Relaxed structures from a DFT study of Ga on B's site in free-standing monolayer h-BN

They can include metastable forms and reference structures, such as a clean host or a free molecule. Learned potentials proposed many of the starting structures, and made any amorphous part.

A slab (B80GaN81, charge -1, net moment 1 μB), relaxed in rev-vdW-DF2:
162
Lattice="22.5838 0 0 -11.2919 19.5581 0 0 0 16" pbc="T T F"
N -2.51 10.141 6.945
N 0 10.14 6.929
N 2.51 10.141 6.944
B -1.255 10.864 6.921
B 1.255 10.864 6.921
N -3.765 12.314 6.945
N -1.255 12.314 6.902
N 1.255 12.314 6.902
N 3.765 12.314 6.944
B -2.511 13.039 6.922
B 0 13.039 6.898
B 2.511 13.039 6.921
N -2.51 14.488 6.929
N 0 14.488 6.902
N 2.51 14.488 6.929
B -1.256 15.213 6.921
B 1.256 15.213 6.921
N -1.255 16.661 6.944
N 1.255 16.661 6.944
B 10.036 0 7.021
B 12.548 0 7.021
N -3.764 7.968 7.029
N -1.255 7.968 7.013
N 1.255 7.968 7.012
N 3.764 7.968 7.028
B -5.018 8.691 7.022
B -2.509 8.69 6.992
B 0 8.689 6.981
B 2.508 8.69 6.991
B 5.017 8.691 7.021
N -5.019 10.141 6.99
N 5.019 10.141 6.989
B -6.274 10.867 7.022
B -3.764 10.865 6.957
B 3.764 10.865 6.956
B 6.274 10.867 7.021
N -6.273 12.314 7.029
N 6.273 12.314 7.029
B -5.021 13.041 6.992
B 5.02 13.041 6.992
N -5.019 14.488 7.013
N 5.019 14.488 7.013
B -3.767 15.214 6.981
B 3.767 15.214 6.981
N -3.764 16.661 7.012
N 3.764 16.661 7.013
B -2.512 17.386 6.991
B 0 17.386 6.956
B 2.512 17.386 6.992
N -2.509 18.834 7.028
N 0 18.834 6.989
N 2.509 18.834 7.029
B 7.525 -0.001 7.106
B 15.059 -0.001 7.107
N 7.524 1.448 7.139
N 10.036 1.449 7.052
N 12.548 1.449 7.052
N 15.059 1.448 7.14
B 8.777 2.171 7.097
B 11.292 2.172 7.057
B 13.807 2.171 7.098
N 8.781 3.621 7.106
N 11.292 3.621 7.073
N 13.803 3.621 7.107
B 7.522 4.343 7.138
B 10.035 4.345 7.086
B 12.548 4.345 7.086
B 15.061 4.343 7.14
N 5.017 5.792 7.139
N 7.526 5.794 7.106
N 10.037 5.795 7.084
N 12.547 5.795 7.084
N 15.057 5.794 7.108
N 17.567 5.792 7.141
B -3.762 6.517 7.107
B -1.254 6.516 7.11
B 1.254 6.516 7.11
B 3.762 6.517 7.106
B 6.269 6.516 7.097
B 8.78 6.518 7.086
B 11.292 6.519 7.082
B 13.804 6.518 7.087
B 16.315 6.516 7.098
N 6.272 7.967 7.052
N 8.782 7.968 7.074
N 11.292 7.969 7.084
N 13.802 7.968 7.075
N 16.311 7.967 7.053
B 7.527 8.693 7.057
B 10.037 8.695 7.086
B 12.547 8.695 7.087
B 15.057 8.693 7.058
N 7.528 10.142 7.052
N 10.037 10.143 7.107
N 12.546 10.143 7.108
N 15.055 10.142 7.053
B 8.783 10.871 7.098
B 11.292 10.872 7.14
B 13.8 10.871 7.099
N 8.784 12.318 7.14
N 13.8 12.318 7.141
B -7.529 13.042 7.107
B 7.529 13.042 7.107
B -6.276 15.215 7.111
B 6.276 15.215 7.111
B -5.022 17.386 7.11
B 5.022 17.386 7.111
B 6.263 2.169 7.233
B 16.321 2.169 7.234
N 6.272 3.621 7.208
N 16.312 3.621 7.209
B 5.01 4.339 7.233
B 17.574 4.339 7.234
N -2.511 5.799 7.158
N 0 5.799 7.171
N 2.511 5.799 7.157
N 11.292 12.316 7.21
B 10.039 13.05 7.234
B 12.545 13.05 7.234
N -7.526 14.484 7.158
N 7.525 14.484 7.158
N -6.27 16.659 7.172
N 6.27 16.659 7.172
N -5.015 18.833 7.157
N 5.014 18.833 7.158
B -2.508 4.35 7.314
B 2.508 4.35 7.314
B -8.779 15.211 7.314
B 8.779 15.211 7.315
B -6.271 19.555 7.314
B 6.271 19.555 7.315
N 5.017 1.449 7.356
N 17.566 1.449 7.357
N -1.264 3.647 7.446
N 1.264 3.647 7.445
N 3.763 3.621 7.356
N 18.82 3.621 7.357
B 0 4.35 7.358
N 10.038 14.489 7.357
N 12.546 14.489 7.357
N -8.766 16.64 7.446
N 8.766 16.64 7.446
B -7.525 17.383 7.358
B 7.525 17.383 7.359
N -7.502 18.83 7.445
N 7.502 18.83 7.446
B 3.748 2.164 7.499
B 18.836 2.164 7.5
B 11.292 15.23 7.5
N 2.52 1.455 7.777
N 20.064 1.455 7.777
B -1.249 2.224 7.818
B 1.25 2.224 7.817
N 11.292 16.649 7.778
B -9.991 17.364 7.818
B 9.991 17.364 7.818
B -8.741 19.529 7.817
B 8.741 19.528 7.818
N 0 1.662 8.177
N -9.853 18.728 8.176
N 9.853 18.728 8.177
Ga 0 0 9.102

A slab (B80GaN81, charge -2, net moment 2 μB), relaxed in rev-vdW-DF2:
162
Lattice="22.5838 0 0 -11.2919 19.5581 0 0 0 16" pbc="T T F"
N -2.51 10.14 6.919
N 0 10.14 6.902
N 2.51 10.14 6.919
B -3.765 10.865 6.938
B -1.255 10.864 6.898
B 1.255 10.864 6.899
B 3.765 10.865 6.938
N -3.765 12.314 6.936
N -1.255 12.314 6.888
N 1.255 12.314 6.888
N 3.765 12.314 6.936
B -2.51 13.039 6.916
B 0 13.038 6.89
B 2.51 13.039 6.917
N -2.51 14.488 6.937
N 0 14.488 6.908
N 2.51 14.488 6.938
B -1.256 15.212 6.934
B 1.256 15.212 6.934
B 10.036 -0.001 7.045
B 12.548 -0.001 7.045
N -3.764 7.967 7.002
N -1.255 7.966 6.984
N 1.255 7.966 6.984
N 3.764 7.967 7.002
N 6.273 7.967 7.032
N 16.311 7.967 7.032
B -5.018 8.691 6.998
B -2.509 8.689 6.964
B 0 8.689 6.952
B 2.509 8.689 6.964
B 5.018 8.691 6.998
B 7.527 8.693 7.043
B 15.057 8.693 7.043
N -5.019 10.141 6.97
N 5.019 10.141 6.97
N 7.529 10.143 7.043
N 15.055 10.143 7.043
B -6.274 10.867 7.011
B 6.274 10.867 7.011
N -6.274 12.314 7.029
N 6.274 12.314 7.029
B -5.02 13.04 6.994
B 5.02 13.04 6.994
N -5.019 14.488 7.026
N 5.019 14.488 7.027
B -3.766 15.213 6.997
B 3.766 15.213 6.998
N -3.764 16.66 7.037
N -1.255 16.661 6.968
N 1.255 16.661 6.968
N 3.764 16.66 7.038
B -2.511 17.385 7.018
B 0 17.385 6.982
B 2.511 17.385 7.018
N 0 18.834 7.016
B 7.526 -0.001 7.13
B 15.058 -0.001 7.131
N 10.036 1.448 7.069
N 12.548 1.448 7.069
B 8.778 2.171 7.11
B 11.292 2.172 7.069
B 13.806 2.171 7.11
N 8.781 3.621 7.109
N 11.292 3.621 7.076
N 13.803 3.621 7.109
B 7.523 4.343 7.136
B 10.036 4.345 7.085
B 12.548 4.345 7.085
B 15.061 4.343 7.136
N -2.511 5.798 7.14
N 2.511 5.798 7.14
N 5.017 5.792 7.124
N 7.527 5.794 7.095
N 10.037 5.795 7.078
N 12.547 5.795 7.078
N 15.057 5.794 7.096
N 17.567 5.792 7.125
B -3.762 6.517 7.086
B -1.254 6.516 7.088
B 1.254 6.516 7.088
B 3.762 6.517 7.086
B 6.269 6.516 7.081
B 8.781 6.519 7.076
B 11.292 6.519 7.075
B 13.803 6.519 7.076
B 16.315 6.516 7.081
N 8.782 7.968 7.062
N 11.292 7.969 7.077
N 13.801 7.968 7.062
B 10.037 8.695 7.078
B 12.547 8.695 7.078
N 10.037 10.143 7.105
N 12.546 10.143 7.105
B 8.784 10.871 7.097
B 11.292 10.872 7.142
B 13.8 10.871 7.097
N 8.784 12.318 7.149
N 13.8 12.318 7.148
B -7.528 13.041 7.116
B 7.528 13.041 7.116
B -6.275 15.214 7.129
B 6.275 15.214 7.13
B -5.021 17.385 7.135
B 5.021 17.385 7.136
N -2.509 18.834 7.056
N 2.509 18.834 7.056
N 7.525 1.448 7.157
N 15.059 1.448 7.158
B 6.263 2.17 7.245
B 16.32 2.17 7.246
N 6.272 3.621 7.21
N 16.312 3.621 7.21
B 5.01 4.339 7.228
B 17.573 4.339 7.229
N 0 5.798 7.154
N 11.292 12.316 7.22
B 10.039 13.049 7.248
B 12.545 13.049 7.248
N -7.525 14.484 7.175
N 7.525 14.484 7.176
N -6.27 16.659 7.193
N 6.27 16.659 7.194
N -5.014 18.833 7.183
N 5.014 18.833 7.184
B -2.508 4.351 7.308
B 2.508 4.351 7.308
B -8.778 15.211 7.333
B 8.778 15.211 7.333
B -6.27 19.556 7.335
B 6.27 19.556 7.335
N 5.018 1.45 7.372
N 17.566 1.45 7.372
N -1.264 3.647 7.445
N 1.264 3.647 7.444
N 3.763 3.621 7.356
N 18.82 3.621 7.356
B 0 4.351 7.352
N 10.038 14.488 7.375
N 12.546 14.488 7.375
B -7.524 17.383 7.378
B 7.524 17.383 7.378
B 3.749 2.166 7.509
B 18.835 2.166 7.51
B 11.292 15.23 7.519
N -8.766 16.64 7.464
N 8.766 16.64 7.464
N -7.501 18.83 7.464
N 7.501 18.83 7.465
N 2.52 1.457 7.789
N 20.064 1.457 7.789
B -1.25 2.227 7.825
B 1.25 2.227 7.825
N 11.292 16.649 7.796
B -9.991 17.365 7.835
B 9.991 17.365 7.836
B -8.741 19.53 7.833
B 8.741 19.53 7.834
N 0 1.666 8.188
N -9.853 18.729 8.193
N 9.853 18.729 8.194
Ga 0 0.005 9.112
